Relaxed structures: Im-3m Li(100) on P4/mmm MnAl(001)

5 cells of Li(100) on 8 of MnAl(001), with [012] along [110]; the film is strained by +1.6% and +1.6% in the plane and −2.3% along its normal. The learned potential PET-MAD placed the film on the substrate, for up to three pairs of terminations. DFT then relaxed up to 6 Å on each side of the interface, with the rest of the substrate held and the rest of the film rigid, and the same atoms of each slab alone.

The interface (Al32Li35Mn32), relaxed in r2SCAN+rVV10:
99
Lattice="5.5807 5.5807 0 -5.5807 5.5807 0 0 0 38.4" pbc="T T F"
Al -1.395 1.395 7.291
Al 1.395 1.395 7.291
Al -4.185 4.186 7.291
Al -1.395 4.186 7.291
Al 1.395 4.186 7.291
Al 4.186 4.186 7.291
Al -1.395 6.976 7.291
Al 1.395 6.976 7.291
Mn 0 0 9.051
Mn -2.79 2.79 9.051
Mn 0 2.79 9.051
Mn 2.79 2.79 9.051
Mn -2.79 5.581 9.051
Mn 0 5.581 9.051
Mn 2.79 5.581 9.051
Mn 0 8.371 9.051
Al -1.395 1.395 10.811
Al 1.395 1.395 10.811
Al -4.185 4.186 10.811
Al -1.395 4.186 10.811
Al 1.395 4.186 10.811
Al 4.186 4.186 10.811
Al -1.395 6.976 10.811
Al 1.395 6.976 10.811
Mn 0 0 12.571
Mn -2.79 2.79 12.571
Mn 0 2.79 12.571
Mn 2.79 2.79 12.571
Mn -2.79 5.581 12.571
Mn 0 5.581 12.571
Mn 2.79 5.581 12.571
Mn 0 8.371 12.571
Al -1.395 1.395 14.331
Al 1.395 1.395 14.331
Al -4.185 4.186 14.331
Al -1.395 4.186 14.331
Al 1.395 4.186 14.331
Al 4.186 4.186 14.331
Al -1.395 6.976 14.331
Al 1.395 6.976 14.331
Mn 0 0 16.086
Mn -2.79 2.79 16.094
Mn 0.001 2.792 16.094
Mn 2.79 2.791 16.094
Mn -2.789 5.58 16.092
Mn 0.001 5.581 16.102
Mn 2.789 5.582 16.094
Mn -0.001 8.37 16.093
Al -1.392 1.395 17.866
Al -1.397 4.183 17.872
Al 1.399 4.185 17.877
Al 4.187 4.189 17.866
Al -4.185 6.974 17.866
Al -1.398 6.978 17.871
Al 1.396 6.98 17.875
Al 1.393 9.767 17.865
Mn -2.791 2.795 19.701
Mn 0.004 2.772 19.69
Mn -5.577 5.581 19.706
Mn -2.808 5.576 19.692
Mn -0.005 5.582 19.657
Mn 2.811 5.588 19.692
Mn -2.785 8.366 19.703
Mn -0.006 8.392 19.694
Li 1.402 4.217 21.741
Li -1.361 4.182 21.773
Li -1.393 6.933 21.786
Li 1.356 6.983 21.755
Li -1.391 1.415 21.901
Li 4.172 4.2 21.911
Li -4.166 6.983 21.916
Li 1.397 9.754 21.931
Li 2.806 2.818 24.198
Li 2.822 8.324 24.208
Li 0.14 3.467 24.307
Li 2.12 5.698 24.278
Li -0.112 7.798 24.332
Li -2.169 5.443 24.369
Li -0.003 0.09 24.521
Li -1.093 2.349 26.548
Li 3.372 4.581 26.548
Li 0.023 5.697 26.548
Li -3.325 6.813 26.548
Li 1.14 9.045 26.548
Li 0.024 0.118 28.196
Li 1.14 3.466 28.196
Li -2.208 4.582 28.196
Li 2.256 6.815 28.196
Li -1.092 7.931 28.196
Li -1.089 2.354 29.82
Li 3.375 4.587 29.82
Li 0.027 5.703 29.82
Li -3.322 6.819 29.82
Li 1.143 9.051 29.82
Li 0.027 0.121 31.625
Li 1.143 3.47 31.625
Li -2.205 4.586 31.625
Li 2.26 6.818 31.625
Li -1.089 7.934 31.625

The strained slab of Im-3m Li(100) alone (Li35), relaxed in r2SCAN+rVV10:
35
Lattice="5.5807 5.5807 0 -5.5807 5.5807 0 0 0 24" pbc="T T F"
Li 0.052 0.162 6.921
Li 1.168 3.51 6.921
Li -2.181 4.627 6.921
Li 2.284 6.859 6.921
Li -1.065 7.975 6.921
Li -1.065 2.395 8.727
Li 3.399 4.627 8.727
Li 0.051 5.743 8.727
Li -3.298 6.859 8.727
Li 1.167 9.092 8.727
Li 0.049 0.159 10.351
Li 1.165 3.507 10.351
Li -2.183 4.624 10.351
Li 2.281 6.856 10.351
Li -1.067 7.972 10.351
Li -1.068 2.389 12.002
Li 3.397 4.622 12.002
Li 0.048 5.738 12.002
Li -3.3 6.854 12.002
Li 1.165 9.086 12.002
Li 0.049 0.159 13.65
Li 1.165 3.507 13.65
Li -2.183 4.623 13.65
Li 2.281 6.856 13.65
Li -1.067 7.972 13.65
Li -1.064 2.395 15.274
Li 3.4 4.628 15.274
Li 0.052 5.744 15.274
Li -3.297 6.86 15.274
Li 1.168 9.092 15.274
Li 0.052 0.162 17.079
Li 1.168 3.51 17.079
Li -2.18 4.627 17.079
Li 2.285 6.859 17.079
Li -1.064 7.975 17.079

The interface (Al32Li35Mn32), relaxed in r2SCAN+rVV10:
99
Lattice="5.5807 5.5807 0 -5.5807 5.5807 0 0 0 38.4" pbc="T T F"
Mn 0 0 7.189
Mn -2.79 2.79 7.189
Mn 0 2.79 7.189
Mn 2.79 2.79 7.189
Mn -2.79 5.581 7.189
Mn 0 5.581 7.189
Mn 2.79 5.581 7.189
Mn 0 8.371 7.189
Al -1.395 1.395 8.949
Al 1.395 1.395 8.949
Al -4.185 4.186 8.949
Al -1.395 4.186 8.949
Al 1.395 4.186 8.949
Al 4.186 4.186 8.949
Al -1.395 6.976 8.949
Al 1.395 6.976 8.949
Mn 0 0 10.709
Mn -2.79 2.79 10.709
Mn 0 2.79 10.709
Mn 2.79 2.79 10.709
Mn -2.79 5.581 10.709
Mn 0 5.581 10.709
Mn 2.79 5.581 10.709
Mn 0 8.371 10.709
Al -1.395 1.395 12.47
Al 1.395 1.395 12.47
Al -4.185 4.186 12.47
Al -1.395 4.186 12.47
Al 1.395 4.186 12.47
Al 4.186 4.186 12.47
Al -1.395 6.976 12.47
Al 1.395 6.976 12.47
Mn 0 0 14.23
Mn -2.79 2.79 14.23
Mn 0 2.79 14.23
Mn 2.79 2.79 14.23
Mn -2.79 5.581 14.23
Mn 0 5.581 14.23
Mn 2.79 5.581 14.23
Mn 0 8.371 14.23
Al -1.396 4.189 16.003
Al 1.394 4.188 16.006
Al -4.183 6.976 15.995
Al -1.392 6.975 16.007
Al 1.392 6.976 16.007
Al 4.183 6.976 15.995
Al -1.394 9.763 16.006
Al 1.395 9.763 16.002
Mn 0.004 0.008 17.771
Mn -2.784 2.79 17.785
Mn -0.003 2.782 17.77
Mn -2.797 5.581 17.786
Mn -0.003 5.58 17.803
Mn 2.796 5.588 17.781
Mn -2.796 8.364 17.78
Mn 0.003 8.373 17.803
Al 1.395 4.17 19.542
Al 4.187 4.2 19.546
Al -1.377 1.4 19.587
Al 1.378 1.389 19.589
Al -4.179 4.205 19.574
Al -1.403 4.166 19.571
Al -1.42 6.974 19.565
Al 1.419 6.98 19.564
Li -0.005 5.558 21.444
Li 2.749 2.824 21.524
Li 2.831 5.552 21.518
Li 0.006 8.396 21.455
Li -2.774 2.816 21.641
Li -2.802 5.552 21.646
Li 0.048 2.803 21.676
Li 5.534 5.574 21.69
Li 1.346 6.636 23.579
Li -1.342 7.299 23.583
Li -0.785 4.559 24.135
Li 0.839 9.391 24.155
Li -1.517 1.662 24.276
Li 2.845 4.212 24.331
Li -4.058 6.766 24.276
Li 0.597 3.116 26.277
Li -2.751 4.232 26.277
Li 5.062 5.348 26.277
Li 1.714 6.464 26.277
Li -1.635 7.58 26.277
Li -1.634 2.001 27.925
Li 2.83 4.234 27.925
Li -0.518 5.35 27.925
Li -3.867 6.466 27.925
Li 0.598 8.698 27.925
Li 0.601 3.122 29.549
Li -2.748 4.238 29.549
Li 5.065 5.354 29.549
Li 1.717 6.47 29.549
Li -1.631 7.586 29.549
Li -1.631 2.005 31.354
Li 2.834 4.237 31.354
Li -0.515 5.353 31.354
Li -3.863 6.469 31.354
Li 0.601 8.701 31.354
